Relaxed structures from a DFT study of AlMe2Cl adsorbed on AlN(10-10), with one OH on each top Al and one H on each top N

They can include metastable forms and reference structures, such as a clean host or a free molecule. Learned potentials proposed many of the starting structures, and made any amorphous part.

A slab (Al49C2ClH30N48O12), relaxed in r2SCAN+rVV10 with the first 66 atoms held:
142
Lattice="10.556 0 0 -4.6852 8.7729 0 0 0 34" pbc="T T F"
H 3.759 1.331 5
H 6.495 2.793 5.001
H -1.322 4.256 5
H 1.415 5.717 5.001
H 4.154 7.18 5
H -3.665 8.642 5.001
O 1.744 0.235 5.521
O 4.482 1.697 5.521
O 7.219 3.159 5.521
O -0.599 4.622 5.521
O 2.139 6.083 5.521
O 4.877 7.546 5.521
H 8.129 1.276 6.295
H 0.311 2.738 6.295
H 3.049 4.2 6.295
H 5.787 5.662 6.295
H -2.032 7.125 6.295
H 0.706 8.587 6.295
Al 1.382 0.71 7.15
N 8.305 0.917 7.241
Al 4.12 2.172 7.15
N 0.487 2.38 7.241
Al 6.857 3.634 7.15
N 3.225 3.842 7.241
Al -0.961 5.096 7.15
N 5.963 5.304 7.241
Al 1.777 6.558 7.15
N -1.856 6.766 7.241
Al 4.515 8.021 7.15
N 0.882 8.228 7.241
Al 6.636 0.75 8.088
N 3.014 0.944 8.072
Al -1.182 2.212 8.088
N 5.751 2.406 8.072
Al 1.556 3.675 8.088
N 8.489 3.868 8.072
Al 4.293 5.137 8.088
N 0.671 5.33 8.072
Al -3.525 6.599 8.088
N 3.409 6.792 8.072
Al -0.787 8.061 8.088
N -4.409 8.254 8.072
N 6.924 0.212 9.869
Al 2.738 1.462 9.861
N -0.894 1.675 9.868
Al 5.475 2.924 9.861
N 1.844 3.137 9.868
Al -2.343 4.386 9.861
N 4.582 4.599 9.869
Al 0.395 5.848 9.861
N -3.237 6.061 9.869
Al 3.133 7.31 9.861
N -0.499 7.523 9.869
Al -4.685 8.772 9.861
Al 5.278 0.001 10.768
N 1.645 0.212 10.762
Al 8.015 1.463 10.768
N 4.383 1.675 10.762
Al 0.197 2.925 10.768
N 7.121 3.137 10.762
Al 2.935 4.387 10.768
N -0.697 4.599 10.762
Al 5.673 5.849 10.768
N 2.041 6.061 10.762
Al -2.145 7.311 10.768
N 4.778 7.523 10.762
Al 1.369 0.733 12.554
N 8.291 0.942 12.55
Al 4.104 2.193 12.553
N 0.48 2.409 12.563
Al 6.844 3.656 12.55
N 3.208 3.866 12.563
Al -0.971 5.118 12.554
N 5.951 5.33 12.554
Al 1.761 6.578 12.555
N -1.863 6.793 12.555
Al 4.501 8.042 12.551
N 0.866 8.252 12.556
Al 9.381 2.193 13.447
N 5.752 2.404 13.448
N -2.067 3.869 13.447
Al 4.304 5.119 13.448
Al -3.509 6.581 13.449
N -4.406 8.251 13.446
Al 6.646 0.729 13.451
N 3.013 0.949 13.463
Al 1.568 3.654 13.48
N 0.674 5.327 13.463
N 3.409 6.791 13.452
Al -0.777 8.042 13.464
Al -0.01 0.023 15.225
N 6.918 0.211 15.232
Al 2.728 1.477 15.25
N 9.655 1.668 15.218
Al 5.471 2.942 15.226
Al -2.348 4.405 15.23
N 4.587 4.601 15.231
Al 0.381 5.869 15.246
N -3.229 6.063 15.233
Al 3.118 7.335 15.232
N 1.849 3.14 15.299
N -0.503 7.524 15.25
N 1.656 0.187 16.084
N 4.401 1.658 16.086
N 7.141 3.106 16.071
N -0.686 4.57 16.079
Al 5.696 5.842 16.124
N 2.056 6.041 16.087
N 4.796 7.498 16.071
Al 8.026 1.428 16.159
Al 0.174 2.889 16.177
Al 2.961 4.394 16.162
Al -2.136 7.288 16.18
Al 0.606 8.749 16.168
H 1.445 0.52 17.033
H 6.958 3.437 17.024
H -0.863 4.905 17.035
H 1.842 6.365 17.04
H 4.59 7.846 17.016
H 4.247 1.943 17.058
O 5.834 5.211 17.745
O 8.183 0.823 17.773
O 0.221 2.184 17.756
O 3.503 4.082 17.839
O -2.02 6.686 17.793
O 0.768 8.199 17.789
H 4.42 4.484 17.963
H 8.926 1.197 18.264
H 1.472 8.547 18.346
H 6.428 5.611 18.388
H -1.333 7.014 18.382
H 0.419 2.747 18.514
H 2.316 1.441 19.163
Cl 0.836 4.893 19.242
Al 2.822 3.963 19.58
C 2.709 2.048 19.984
H 3.706 1.659 20.217
H 4.015 6.16 20.204
C 3.959 5.153 20.632
H 4.986 4.781 20.723
H 2.084 1.831 20.855
H 3.582 5.27 21.652

A slab (Al49C2ClH30N48O12), relaxed in r2SCAN+rVV10 with the first 66 atoms held:
142
Lattice="10.556 0 0 -4.6852 8.7729 0 0 0 34" pbc="T T F"
H 3.759 1.331 5
H 6.495 2.793 5.001
H -1.322 4.256 5
H 1.415 5.717 5.001
H 4.154 7.18 5
H -3.665 8.642 5.001
O 1.744 0.235 5.521
O 4.482 1.697 5.521
O 7.219 3.159 5.521
O -0.599 4.622 5.521
O 2.139 6.083 5.521
O 4.877 7.546 5.521
H 8.129 1.276 6.295
H 0.311 2.738 6.295
H 3.049 4.2 6.295
H 5.787 5.662 6.295
H -2.032 7.125 6.295
H 0.706 8.587 6.295
Al 1.382 0.71 7.15
N 8.305 0.917 7.241
Al 4.12 2.172 7.15
N 0.487 2.38 7.241
Al 6.857 3.634 7.15
N 3.225 3.842 7.241
Al -0.961 5.096 7.15
N 5.963 5.304 7.241
Al 1.777 6.558 7.15
N -1.856 6.766 7.241
Al 4.515 8.021 7.15
N 0.882 8.228 7.241
Al 6.636 0.75 8.088
N 3.014 0.944 8.072
Al -1.182 2.212 8.088
N 5.751 2.406 8.072
Al 1.556 3.675 8.088
N 8.489 3.868 8.072
Al 4.293 5.137 8.088
N 0.671 5.33 8.072
Al -3.525 6.599 8.088
N 3.409 6.792 8.072
Al -0.787 8.061 8.088
N -4.409 8.254 8.072
N 6.924 0.212 9.869
Al 2.738 1.462 9.861
N -0.894 1.675 9.868
Al 5.475 2.924 9.861
N 1.844 3.137 9.868
Al -2.343 4.386 9.861
N 4.582 4.599 9.869
Al 0.395 5.848 9.861
N -3.237 6.061 9.869
Al 3.133 7.31 9.861
N -0.499 7.523 9.869
Al -4.685 8.772 9.861
Al 5.278 0.001 10.768
N 1.645 0.212 10.762
Al 8.015 1.463 10.768
N 4.383 1.675 10.762
Al 0.197 2.925 10.768
N 7.121 3.137 10.762
Al 2.935 4.387 10.768
N -0.697 4.599 10.762
Al 5.673 5.849 10.768
N 2.041 6.061 10.762
Al -2.145 7.311 10.768
N 4.778 7.523 10.762
Al 1.366 0.729 12.555
N 8.297 0.945 12.555
Al 4.106 2.194 12.551
N 0.47 2.404 12.556
Al 6.845 3.657 12.554
N 3.21 3.866 12.55
Al -0.976 5.117 12.553
N 5.955 5.334 12.563
Al 1.764 6.581 12.55
N -1.873 6.79 12.563
Al 4.505 8.042 12.554
N 0.871 8.254 12.554
Al 6.652 0.732 13.449
N 5.754 2.403 13.446
Al 4.3 5.118 13.447
N 0.671 5.329 13.448
N 3.409 6.793 13.447
Al -0.776 8.044 13.447
N 3.014 0.943 13.451
Al -1.173 2.193 13.464
Al 1.565 3.653 13.451
N -2.068 3.873 13.463
Al -3.513 6.578 13.48
N -4.407 8.251 13.463
Al 10.542 0.02 15.246
N 6.931 0.214 15.233
Al 2.723 1.487 15.232
Al 5.465 2.948 15.224
N 1.837 3.135 15.231
N 4.574 4.592 15.218
Al 0.391 5.866 15.226
Al 3.127 7.329 15.23
N -0.493 7.525 15.231
N 9.657 1.675 15.251
Al 8.203 4.401 15.25
N -3.231 6.064 15.301
N 1.661 0.192 16.087
N 4.401 1.65 16.071
N 7.131 3.111 16.084
N -0.68 4.582 16.086
N 2.06 6.031 16.071
N 4.79 7.494 16.08
Al 0.615 8.767 16.124
Al 8.025 1.439 16.18
Al 0.211 2.9 16.168
Al 2.945 4.352 16.158
Al 5.649 5.812 16.178
Al -2.119 7.318 16.162
H 1.448 0.516 17.04
H 4.195 1.998 17.015
H 6.919 3.443 17.033
H 1.878 6.361 17.024
H 4.612 7.829 17.036
H -0.833 4.867 17.057
O 0.754 8.138 17.746
O 8.138 0.837 17.793
O 0.374 2.351 17.789
O 3.102 3.747 17.773
O 5.692 5.102 17.755
O -1.574 7.004 17.838
H -0.659 7.409 17.966
H 1.078 2.701 18.344
H 3.846 4.12 18.261
H 8.822 1.167 18.385
H 1.354 8.537 18.385
H 5.898 5.657 18.517
H 7.908 4.334 19.053
Cl 6.315 7.814 19.236
Al -2.267 6.857 19.572
C -2.412 4.936 19.938
H 3.618 0.257 20.263
H -1.463 4.557 20.333
H 7.382 4.693 20.685
H -0.095 7.632 20.723
C -1.121 8.01 20.655
H -1.489 8.09 21.682

A slab (Al49C2ClH30N48O12), relaxed in r2SCAN+rVV10 with the first 66 atoms held:
142
Lattice="10.556 0 0 -4.6852 8.7729 0 0 0 34" pbc="T T F"
H 3.759 1.331 5
H 6.495 2.793 5.001
H -1.322 4.256 5
H 1.415 5.717 5.001
H 4.154 7.18 5
H -3.665 8.642 5.001
O 1.744 0.235 5.521
O 4.482 1.697 5.521
O 7.219 3.159 5.521
O -0.599 4.622 5.521
O 2.139 6.083 5.521
O 4.877 7.546 5.521
H 8.129 1.276 6.295
H 0.311 2.738 6.295
H 3.049 4.2 6.295
H 5.787 5.662 6.295
H -2.032 7.125 6.295
H 0.706 8.587 6.295
Al 1.382 0.71 7.15
N 8.305 0.917 7.241
Al 4.12 2.172 7.15
N 0.487 2.38 7.241
Al 6.857 3.634 7.15
N 3.225 3.842 7.241
Al -0.961 5.096 7.15
N 5.963 5.304 7.241
Al 1.777 6.558 7.15
N -1.856 6.766 7.241
Al 4.515 8.021 7.15
N 0.882 8.228 7.241
Al 6.636 0.75 8.088
N 3.014 0.944 8.072
Al -1.182 2.212 8.088
N 5.751 2.406 8.072
Al 1.556 3.675 8.088
N 8.489 3.868 8.072
Al 4.293 5.137 8.088
N 0.671 5.33 8.072
Al -3.525 6.599 8.088
N 3.409 6.792 8.072
Al -0.787 8.061 8.088
N -4.409 8.254 8.072
N 6.924 0.212 9.869
Al 2.738 1.462 9.861
N -0.894 1.675 9.868
Al 5.475 2.924 9.861
N 1.844 3.137 9.868
Al -2.343 4.386 9.861
N 4.582 4.599 9.869
Al 0.395 5.848 9.861
N -3.237 6.061 9.869
Al 3.133 7.31 9.861
N -0.499 7.523 9.869
Al -4.685 8.772 9.861
Al 5.278 0.001 10.768
N 1.645 0.212 10.762
Al 8.015 1.463 10.768
N 4.383 1.675 10.762
Al 0.197 2.925 10.768
N 7.121 3.137 10.762
Al 2.935 4.387 10.768
N -0.697 4.599 10.762
Al 5.673 5.849 10.768
N 2.041 6.061 10.762
Al -2.145 7.311 10.768
N 4.778 7.523 10.762
Al 1.372 0.731 12.554
N 8.294 0.944 12.554
Al 4.104 2.192 12.555
N 0.479 2.407 12.555
Al 6.843 3.656 12.551
N 3.208 3.866 12.556
Al -0.973 5.119 12.554
N 5.948 5.328 12.55
Al 1.762 6.579 12.553
N -1.863 6.796 12.563
Al 4.502 8.043 12.55
N 0.865 8.252 12.563
Al 6.647 0.733 13.447
Al -1.166 2.194 13.449
N -2.063 3.864 13.446
Al 7.038 6.579 13.447
N 3.409 6.791 13.448
N -4.409 8.255 13.447
N 3.016 0.94 13.463
N 5.752 2.405 13.451
Al 1.565 3.656 13.464
Al 4.303 5.115 13.451
N 0.67 5.335 13.463
Al -0.775 8.04 13.48
Al -0.006 0.018 15.23
N 6.93 0.214 15.231
Al 2.724 1.482 15.246
N -0.886 1.676 15.233
Al 5.461 2.948 15.232
N 1.839 3.137 15.25
Al -2.352 4.41 15.224
N 4.575 4.597 15.231
Al 0.385 5.863 15.25
N 7.312 6.054 15.218
Al 3.129 7.328 15.226
N -0.493 7.526 15.3
N 1.657 0.183 16.08
Al 8.039 1.456 16.124
N 4.399 1.653 16.087
N 7.139 3.112 16.07
N -0.687 4.573 16.083
N 2.058 6.043 16.086
N 4.798 7.492 16.071
Al 5.304 0.007 16.162
Al 0.207 2.901 16.18
Al 2.949 4.361 16.168
Al 5.683 5.814 16.159
Al -2.17 7.274 16.178
H 1.48 0.519 17.036
H 4.186 1.979 17.04
H 6.933 3.46 17.015
H -0.9 4.905 17.032
H 4.616 7.823 17.024
H 1.905 6.328 17.058
O 8.178 0.826 17.746
O 0.323 2.299 17.793
O 3.111 3.81 17.789
O 5.838 5.208 17.773
O -2.127 6.564 17.754
O 1.166 8.465 17.837
H 6.766 0.098 17.963
H 3.814 4.16 18.344
H 6.582 5.581 18.263
H 8.775 1.226 18.387
H 1.008 2.63 18.382
H -1.92 7.12 18.515
H 0.044 5.796 19.073
Cl 3.188 0.493 19.243
Al 0.481 8.316 19.573
C 0.352 6.393 19.938
H 6.367 1.718 20.26
H 1.328 6.009 20.256
H 7.338 0.32 20.724
C 6.312 0.698 20.655
H -0.349 6.152 20.742
H 5.944 0.781 21.681

A slab (Al49C2ClH30N48O12), relaxed in r2SCAN+rVV10 with the first 66 atoms held:
142
Lattice="10.556 0 0 -4.6852 8.7729 0 0 0 34" pbc="T T F"
H 3.759 1.331 5
H 6.495 2.793 5.001
H -1.322 4.256 5
H 1.415 5.717 5.001
H 4.154 7.18 5
H -3.665 8.642 5.001
O 1.744 0.235 5.521
O 4.482 1.697 5.521
O 7.219 3.159 5.521
O -0.599 4.622 5.521
O 2.139 6.083 5.521
O 4.877 7.546 5.521
H 8.129 1.276 6.295
H 0.311 2.738 6.295
H 3.049 4.2 6.295
H 5.787 5.662 6.295
H -2.032 7.125 6.295
H 0.706 8.587 6.295
Al 1.382 0.71 7.15
N 8.305 0.917 7.241
Al 4.12 2.172 7.15
N 0.487 2.38 7.241
Al 6.857 3.634 7.15
N 3.225 3.842 7.241
Al -0.961 5.096 7.15
N 5.963 5.304 7.241
Al 1.777 6.558 7.15
N -1.856 6.766 7.241
Al 4.515 8.021 7.15
N 0.882 8.228 7.241
Al 6.636 0.75 8.088
N 3.014 0.944 8.072
Al -1.182 2.212 8.088
N 5.751 2.406 8.072
Al 1.556 3.675 8.088
N 8.489 3.868 8.072
Al 4.293 5.137 8.088
N 0.671 5.33 8.072
Al -3.525 6.599 8.088
N 3.409 6.792 8.072
Al -0.787 8.061 8.088
N -4.409 8.254 8.072
N 6.924 0.212 9.869
Al 2.738 1.462 9.861
N -0.894 1.675 9.868
Al 5.475 2.924 9.861
N 1.844 3.137 9.868
Al -2.343 4.386 9.861
N 4.582 4.599 9.869
Al 0.395 5.848 9.861
N -3.237 6.061 9.869
Al 3.133 7.31 9.861
N -0.499 7.523 9.869
Al -4.685 8.772 9.861
Al 5.278 0.001 10.768
N 1.645 0.212 10.762
Al 8.015 1.463 10.768
N 4.383 1.675 10.762
Al 0.197 2.925 10.768
N 7.121 3.137 10.762
Al 2.935 4.387 10.768
N -0.697 4.599 10.762
Al 5.673 5.849 10.768
N 2.041 6.061 10.762
Al -2.145 7.311 10.768
N 4.778 7.523 10.762
N 3.211 3.866 12.55
Al 1.367 0.729 12.553
N 8.297 0.945 12.555
Al 4.107 2.194 12.551
N 0.47 2.403 12.555
Al 6.845 3.657 12.555
Al -0.976 5.117 12.555
N 5.955 5.333 12.564
Al 1.763 6.58 12.55
N -1.873 6.789 12.564
Al 4.505 8.042 12.552
N 0.871 8.255 12.554
Al 6.651 0.734 13.449
N 3.016 0.941 13.447
N 5.754 2.405 13.45
Al 1.564 3.655 13.449
Al 4.3 5.117 13.447
N 3.409 6.792 13.445
Al -0.775 8.042 13.447
Al -1.173 2.196 13.463
N -2.068 3.875 13.466
N 0.671 5.33 13.452
Al -3.511 6.574 13.483
N -4.406 8.248 13.46
Al 10.541 0.023 15.236
N 6.931 0.212 15.232
Al 2.725 1.487 15.224
N 9.656 1.673 15.246
Al 5.466 2.953 15.231
N 1.838 3.134 15.226
N 4.572 4.597 15.22
Al 0.39 5.862 15.235
Al 3.126 7.328 15.226
N -0.492 7.524 15.233
Al -2.346 4.397 15.259
N -3.23 6.063 15.31
N 1.659 0.19 16.077
N 4.398 1.651 16.068
N 7.131 3.108 16.085
N -0.67 4.572 16.092
N 2.062 6.033 16.073
N 4.791 7.503 16.078
Al 0.615 8.769 16.123
Al 8.023 1.439 16.175
Al 0.215 2.89 16.166
Al 2.941 4.351 16.158
Al 5.644 5.817 16.179
Al -2.116 7.322 16.16
H 1.455 0.57 17.013
H 4.191 1.998 17.013
H 6.963 3.432 17.046
H 1.88 6.357 17.028
H 4.577 7.848 17.022
H -0.856 4.809 17.074
O 8.143 0.813 17.784
O 0.439 2.258 17.757
O 3.091 3.748 17.773
O 5.598 5.157 17.766
O 0.74 8.155 17.752
O -1.601 7.062 17.852
H -0.682 7.46 17.984
H 1.067 2.697 18.339
H 3.824 4.146 18.261
H 8.721 1.26 18.411
H 1.364 8.536 18.38
H 6.082 5.458 18.538
H 6.147 7.661 18.994
Cl -2.16 4.292 19.175
Al -2.122 6.475 19.54
C 6.648 7.242 19.875
H 0.316 6.499 20.373
H 5.927 6.584 20.368
H -3.763 8.088 20.558
C -0.627 6.946 20.704
H -0.471 8.029 20.762
H -0.792 6.6 21.728
